Relaxed surfaces of Ca2ZnGeO5 (Pnma)

Miller indices refer to the conventional cell with roughly a = 5.4 Å, b = 14.9 Å, c = 5.6 Å. A slab's termination, or an adsorbate's site, needn't be the most stable one. Unless it was free, the lattice is the bulk crystal's, which may come from another functional.

A (010) slab (16 Ca, 8 Ge, 40 O and 8 Zn atoms), relaxed in PBEsol with the first 32 atoms held:
72
Lattice="7.7511 0 0 0.2787 7.7461 0 0 0 30.3751" pbc="T T F"
Ge 4.028 0.332 12.868
O 5.822 0.833 12.868
O 3.113 1.958 12.868
Ge 3.677 3.732 12.868
Ge 0.292 4.205 12.868
O 2.085 4.706 12.868
O 7.128 5.831 12.868
Ge 7.692 7.606 12.868
O 0.51 0.136 14.342
O 7.736 3.368 14.342
O 4.525 4.009 14.342
O 4 7.241 14.342
Ca 1.81 1.954 15.188
Ca 5.873 2.134 15.188
Ca 5.825 5.827 15.188
Ca 2.136 6.007 15.188
O 5.844 0.246 16.458
O 3.698 1.915 16.458
O 2.108 4.119 16.458
O 7.713 5.788 16.458
Zn 0 0 16.707
Zn 3.876 0 16.707
Zn 0.139 3.873 16.707
Zn 4.015 3.873 16.707
O 0.317 1.958 16.957
O 5.922 3.627 16.957
O 4.332 5.831 16.957
O 2.186 7.5 16.957
Ca 5.893 1.739 18.227
Ca 2.204 1.919 18.227
Ca 2.157 5.612 18.227
Ca 6.219 5.792 18.227
O 3.847 1.155 6.885
O 7.74 2.962 6.973
Ca 5.84 1.9 7.399
Ca 1.946 2.165 7.391
Zn 3.815 7.524 8.026
Zn 7.624 4.237 8.287
O 1.709 0.439 8.879
O 5.766 3.548 8.939
O 3.931 5.929 8.915
Zn 3.977 3.981 9.009
Zn 7.959 7.663 9.059
O 5.936 0.525 9.228
O 2.234 3.454 9.225
O 7.832 5.741 9.34
Ca 5.721 6.108 10.208
Ca 2.148 5.932 10.291
Ca 1.896 1.799 10.707
Ca 5.998 2.241 10.722
O 0.43 0.122 11.35
O 3.929 7.44 11.319
O 4.487 3.992 11.365
O 7.865 3.231 11.459
O 4.012 0.74 19.246
O 3.275 3.757 19.233
O 0.297 4.443 19.15
O 7.36 7.63 19.202
O 4.977 5.837 20.158
O 5.857 3.09 20.328
O 2.193 6.946 20.316
O 0.774 1.934 20.476
Ge 4.36 4.097 20.517
Ge 3.985 7.397 20.528
Ge 0.323 0.187 20.576
Ge 7.617 3.516 20.551
O 7.793 4.41 22.04
O 3.861 4.415 22.145
O 7.919 7.253 22.116
O 4.231 7.415 22.23
Ca 1.937 5.648 22.262
Ca 6.019 6.006 22.305

A (010) slab (8 Ca, 4 Ge, 20 O and 4 Zn atoms), relaxed in PBEsol with the first 12 atoms held:
36
Lattice="5.3814 0 0 0 5.5785 0 0 0 28.9014" pbc="T T F"
O 0.256 0.462 12.24
O 2.947 2.327 12.24
Ge 2.557 3.13 13.714
O 0.752 3.6 13.714
O 3.442 4.768 13.714
Ge 5.248 5.238 13.714
O 0.256 0.462 15.188
O 2.947 2.327 15.188
Ca 2.541 0.13 16.033
Ca 5.232 2.66 16.033
O 1.189 3.991 17.303
O 3.88 4.377 17.303
O 2.401 3.22 7.747
O 5.092 5.147 7.747
Ca 0.167 2.975 8.138
Ca 2.858 5.393 8.138
O 1.354 1.347 9.704
O 4.045 1.442 9.704
Zn 2.661 2.833 9.666
Zn 5.352 5.535 9.666
O 1.226 4.112 10.181
O 3.916 4.256 10.181
Ca 2.561 0.18 11.343
Ca 5.252 2.61 11.343
Zn 2.692 2.821 17.643
Zn 0.002 5.547 17.643
O 1.464 1.247 17.763
O 4.155 1.542 17.763
Ca 0.16 2.852 19.199
Ca 2.851 5.516 19.199
O 2.452 3.307 19.802
O 5.143 5.061 19.802
O 1.8 0.937 21.081
O 4.491 1.852 21.081
Ge 0.091 0.28 21.376
Ge 2.781 2.51 21.376
